Relaxed structures from a DFT study of the reaction C3H8(g) → CH(CH3)2* + H* (dissociative adsorption; CH(CH3)2 goes to the Ga adatom and H to the N rest atom) at an adatom and the nearest rest atom (bare Ga and bare N) on clean GaN(000-1)-2×2 with Ga adatoms

They can include metastable forms and reference structures, such as a clean host or a free molecule. Learned potentials proposed many of the starting structures, and made any amorphous part.

A slab (C3Ga51H26N51), relaxed in r2SCAN+rVV10 with the first 45 atoms held:
131
Lattice="11.0051 0 0 -5.5026 9.5307 0 0 0 27.5" pbc="T T F"
H 0.884 0.057 6
H 2.359 0.795 6
H 7.762 2.325 6
H 6.386 3.234 6
H 7.861 3.972 6
H 2.26 5.502 6
H 0.884 6.411 6
H 2.359 7.149 6
H -3.243 8.679 6
N 1.834 0 6.337
N 7.337 3.177 6.337
N 1.834 6.354 6.337
H 7.337 0 6.707
H -0.917 1.588 6.707
H 4.586 1.588 6.707
H 1.834 3.177 6.707
H -0.917 4.765 6.707
H 4.585 4.765 6.707
H -3.668 6.354 6.707
H -0.917 7.942 6.707
H 4.585 7.942 6.707
Ga 1.834 0 8.277
Ga 7.337 0 8.277
Ga -0.917 1.588 8.277
Ga 4.586 1.588 8.277
Ga 1.834 3.177 8.277
Ga 7.337 3.177 8.277
Ga -0.917 4.765 8.277
Ga 4.585 4.765 8.277
Ga -3.668 6.354 8.277
Ga 1.834 6.354 8.277
Ga -0.917 7.942 8.277
Ga 4.585 7.942 8.277
N 3.668 0 8.915
N 9.171 0 8.915
N 0.917 1.588 8.915
N 6.42 1.588 8.915
N -1.834 3.177 8.915
N 3.668 3.177 8.915
N 0.917 4.765 8.915
N 6.42 4.765 8.915
N -1.834 6.354 8.915
N 3.668 6.354 8.915
N -4.585 7.942 8.915
N 0.917 7.942 8.915
Ga 9.168 0.005 10.854
Ga 0.919 1.586 10.854
Ga 6.427 1.59 10.866
Ga 3.666 3.181 10.854
Ga 9.165 3.171 10.866
Ga 0.925 4.767 10.866
Ga 6.421 4.763 10.854
Ga 3.663 6.348 10.866
Ga -1.838 6.359 10.853
Ga -4.578 7.944 10.866
Ga 0.919 7.94 10.854
Ga -1.84 9.525 10.866
N 1.829 0.009 11.522
N -0.905 1.589 11.516
N 4.587 1.586 11.469
N 1.828 3.166 11.514
N 7.331 3.187 11.523
N -0.917 4.764 11.467
N 4.598 4.766 11.516
N 7.33 6.343 11.517
N 1.829 6.364 11.52
N -0.905 7.942 11.516
N 4.586 7.941 11.469
N 1.828 9.52 11.516
Ga 4.585 1.589 13.393
Ga -0.918 4.765 13.389
Ga 4.585 7.941 13.393
Ga 1.821 0.022 13.475
Ga -0.89 1.588 13.469
Ga 1.822 3.153 13.468
Ga 7.323 3.2 13.476
Ga 4.611 4.765 13.469
Ga 7.323 6.33 13.471
Ga 1.822 6.377 13.473
Ga -0.89 7.942 13.469
Ga 1.821 9.508 13.47
N 3.67 0.001 14.034
N 6.418 1.588 14.035
N -1.833 3.179 14.034
N 3.671 3.174 14.03
N 0.913 4.765 14.025
N -1.833 6.351 14.033
N 3.671 6.356 14.033
N 6.417 7.941 14.034
N 3.67 9.529 14.032
N 0.917 1.588 14.268
N 6.418 4.765 14.273
N 0.917 7.943 14.268
Ga 0.804 4.764 15.942
Ga 3.732 0.105 15.954
Ga 6.296 1.588 15.954
Ga 3.724 3.075 15.952
Ga -1.772 3.284 15.953
Ga -1.773 6.247 15.953
Ga 3.724 6.454 15.955
Ga 6.295 7.94 15.954
Ga 3.731 9.424 15.952
Ga 0.923 1.595 16.352
Ga 6.411 4.765 16.361
Ga 0.923 7.935 16.352
N 4.583 1.591 16.646
N -0.91 4.766 16.648
N 4.583 7.939 16.646
N 7.397 0.103 16.72
N 9.97 1.59 16.722
N 7.398 3.074 16.723
N 1.895 3.283 16.716
N 4.458 4.764 16.733
N 1.894 6.246 16.719
N -3.608 6.455 16.723
N -1.035 7.94 16.723
N -3.608 9.427 16.719
Ga 8.254 1.586 17.656
Ga 2.741 4.764 17.673
Ga -2.752 7.943 17.658
H -0.094 3.585 18.887
H -0.001 6.075 18.98
H 2.086 4.758 19.569
H 0.951 2.589 19.92
C 0.348 3.497 19.882
C 0.387 6.028 20
C 1.154 4.738 20.214
H 1.002 6.91 20.185
H -0.467 3.395 20.605
H -0.466 6.057 20.683
H 1.587 4.684 21.217

A slab (C3Ga51H26N51), relaxed in r2SCAN+rVV10 with the first 45 atoms held:
131
Lattice="11.0051 0 0 -5.5026 9.5307 0 0 0 27.5" pbc="T T F"
H 0.884 0.057 6
H 2.359 0.795 6
H 7.762 2.325 6
H 6.386 3.234 6
H 7.861 3.972 6
H 2.26 5.502 6
H 0.884 6.411 6
H 2.359 7.149 6
H -3.243 8.679 6
N 1.834 0 6.337
N 7.337 3.177 6.337
N 1.834 6.354 6.337
H 7.337 0 6.707
H -0.917 1.588 6.707
H 4.586 1.588 6.707
H 1.834 3.177 6.707
H -0.917 4.765 6.707
H 4.585 4.765 6.707
H -3.668 6.354 6.707
H -0.917 7.942 6.707
H 4.585 7.942 6.707
Ga 1.834 0 8.277
Ga 7.337 0 8.277
Ga -0.917 1.588 8.277
Ga 4.586 1.588 8.277
Ga 1.834 3.177 8.277
Ga 7.337 3.177 8.277
Ga -0.917 4.765 8.277
Ga 4.585 4.765 8.277
Ga -3.668 6.354 8.277
Ga 1.834 6.354 8.277
Ga -0.917 7.942 8.277
Ga 4.585 7.942 8.277
N 3.668 0 8.915
N 9.171 0 8.915
N 0.917 1.588 8.915
N 6.42 1.588 8.915
N -1.834 3.177 8.915
N 3.668 3.177 8.915
N 0.917 4.765 8.915
N 6.42 4.765 8.915
N -1.834 6.354 8.915
N 3.668 6.354 8.915
N -4.585 7.942 8.915
N 0.917 7.942 8.915
Ga 9.168 0.006 10.853
Ga 0.919 1.586 10.854
Ga 6.427 1.59 10.866
Ga 3.666 3.181 10.854
Ga 9.166 3.171 10.866
Ga 0.924 4.767 10.866
Ga 6.421 4.763 10.854
Ga 3.663 6.348 10.866
Ga -1.837 6.358 10.854
Ga -4.577 7.945 10.866
Ga 0.919 7.94 10.854
Ga -1.84 9.525 10.867
N 1.828 0.01 11.524
N -0.904 1.589 11.518
N 4.587 1.586 11.47
N 1.827 3.166 11.516
N 7.331 3.186 11.522
N -0.917 4.764 11.469
N 4.598 4.765 11.514
N 7.33 6.344 11.516
N 1.828 6.364 11.52
N -0.905 7.943 11.516
N 4.587 7.942 11.467
N 1.828 9.52 11.516
Ga 4.585 1.589 13.393
Ga -0.916 4.764 13.393
Ga 4.586 7.943 13.388
Ga 1.821 0.024 13.478
Ga -0.889 1.589 13.472
Ga 1.822 3.155 13.469
Ga 7.324 3.199 13.475
Ga 4.612 4.763 13.466
Ga 7.323 6.331 13.469
Ga 1.819 6.375 13.472
Ga -0.891 7.942 13.469
Ga 1.821 9.508 13.469
N 3.67 0.001 14.035
N 6.418 1.587 14.035
N -1.832 3.178 14.035
N 3.67 3.174 14.031
N 0.914 4.764 14.032
N -1.833 6.352 14.032
N 3.671 6.357 14.021
N 6.416 7.942 14.037
N 3.671 9.528 14.035
N 0.918 1.591 14.275
N 6.42 4.766 14.266
N 0.917 7.943 14.267
Ga 3.725 6.449 15.935
Ga 3.73 0.107 15.955
Ga 6.296 1.587 15.954
Ga 3.73 3.08 15.954
Ga -1.771 3.284 15.955
Ga 0.803 4.769 15.955
Ga -1.773 6.246 15.952
Ga 6.295 7.942 15.956
Ga 3.73 9.423 15.955
Ga 6.41 4.764 16.35
Ga 0.923 1.598 16.363
Ga 0.922 7.933 16.35
N 4.583 1.592 16.646
N -0.913 4.766 16.647
N 4.58 7.933 16.649
N 7.397 0.101 16.724
N 9.97 1.587 16.724
N 7.396 3.074 16.721
N 1.9 3.291 16.737
N 4.465 4.766 16.716
N 1.896 6.249 16.716
N -3.61 6.456 16.723
N -1.035 7.941 16.72
N -3.611 9.427 16.724
Ga 8.253 1.589 17.659
Ga 2.761 4.783 17.674
Ga -2.749 7.941 17.656
H 3.92 6.831 18.777
H 3.146 5.429 19.609
H 5.616 5.342 19.796
C 3.721 6.388 19.759
H 1.89 7.511 20.036
C 5.035 6.021 20.423
H 5.63 6.926 20.572
C 2.827 7.317 20.56
H 3.334 8.275 20.698
H 4.882 5.555 21.398
H 2.601 6.911 21.547

A slab (C3Ga51H26N51), relaxed in r2SCAN+rVV10 with the first 45 atoms held:
131
Lattice="11.0051 0 0 -5.5026 9.5307 0 0 0 27.5" pbc="T T F"
H 0.884 0.057 6
H 2.359 0.795 6
H 7.762 2.325 6
H 6.386 3.234 6
H 7.861 3.972 6
H 2.26 5.502 6
H 0.884 6.411 6
H 2.359 7.149 6
H -3.243 8.679 6
N 1.834 0 6.337
N 7.337 3.177 6.337
N 1.834 6.354 6.337
H 7.337 0 6.707
H -0.917 1.588 6.707
H 4.586 1.588 6.707
H 1.834 3.177 6.707
H -0.917 4.765 6.707
H 4.585 4.765 6.707
H -3.668 6.354 6.707
H -0.917 7.942 6.707
H 4.585 7.942 6.707
Ga 1.834 0 8.277
Ga 7.337 0 8.277
Ga -0.917 1.588 8.277
Ga 4.586 1.588 8.277
Ga 1.834 3.177 8.277
Ga 7.337 3.177 8.277
Ga -0.917 4.765 8.277
Ga 4.585 4.765 8.277
Ga -3.668 6.354 8.277
Ga 1.834 6.354 8.277
Ga -0.917 7.942 8.277
Ga 4.585 7.942 8.277
N 3.668 0 8.915
N 9.171 0 8.915
N 0.917 1.588 8.915
N 6.42 1.588 8.915
N -1.834 3.177 8.915
N 3.668 3.177 8.915
N 0.917 4.765 8.915
N 6.42 4.765 8.915
N -1.834 6.354 8.915
N 3.668 6.354 8.915
N -4.585 7.942 8.915
N 0.917 7.942 8.915
Ga 9.168 0.005 10.854
Ga 0.918 1.586 10.854
Ga 6.428 1.59 10.866
Ga 3.665 3.182 10.853
Ga 9.166 3.171 10.866
Ga 0.925 4.767 10.866
Ga 6.421 4.763 10.854
Ga 3.663 6.348 10.866
Ga -1.837 6.358 10.854
Ga -4.578 7.944 10.866
Ga 0.919 7.939 10.854
Ga -1.84 9.524 10.866
N 1.829 0.01 11.523
N -0.905 1.589 11.516
N 4.586 1.586 11.466
N 1.827 3.166 11.516
N 7.331 3.187 11.521
N -0.916 4.764 11.469
N 4.598 4.766 11.515
N 7.33 6.344 11.516
N 1.828 6.364 11.522
N -0.905 7.943 11.517
N 4.587 7.941 11.469
N 1.828 9.52 11.516
Ga 4.585 1.588 13.388
Ga -0.916 4.764 13.393
Ga 4.585 7.942 13.393
Ga 1.82 0.023 13.476
Ga -0.892 1.588 13.47
Ga 1.82 3.154 13.47
Ga 7.325 3.199 13.473
Ga 4.611 4.766 13.467
Ga 7.324 6.332 13.468
Ga 1.821 6.375 13.475
Ga -0.89 7.942 13.471
Ga 1.822 9.507 13.47
N 3.671 0.002 14.035
N 6.415 1.587 14.029
N -1.832 3.179 14.033
N 3.67 3.173 14.027
N 0.915 4.765 14.035
N -1.833 6.352 14.032
N 3.67 6.356 14.033
N 6.417 7.942 14.034
N 3.67 9.528 14.033
N 0.916 1.588 14.272
N 6.42 4.766 14.264
N 0.918 7.941 14.272
Ga 6.301 1.588 15.946
Ga 3.728 3.074 15.945
Ga 3.731 0.106 15.954
Ga -1.777 3.281 15.955
Ga 0.798 4.762 15.956
Ga -1.771 6.247 15.952
Ga 3.731 6.455 15.955
Ga 6.296 7.943 15.954
Ga 3.725 9.426 15.955
Ga 6.419 4.764 16.344
Ga 0.914 1.592 16.359
Ga 0.923 7.941 16.358
N -0.917 4.764 16.646
N 4.584 7.942 16.646
N 7.395 0.105 16.722
N 4.587 1.591 16.65
N 9.962 1.588 16.73
N 7.395 3.073 16.719
N 1.896 3.279 16.722
N 4.467 4.763 16.719
N 1.898 6.245 16.729
N -3.609 6.456 16.717
N -1.035 7.943 16.723
N -3.608 9.429 16.722
Ga 8.243 1.589 17.665
Ga 2.758 4.756 17.665
Ga -2.752 7.939 17.657
H 5.833 1.252 19.051
H 3.672 2.505 19.057
H 5.837 3.749 19.068
C 6.168 1.814 19.928
H 7.268 1.907 19.91
C 3.998 3.071 19.935
C 5.515 3.188 19.95
H 3.53 4.071 19.925
H 5.934 1.227 20.82
H 3.61 2.57 20.826
H 5.843 3.751 20.828
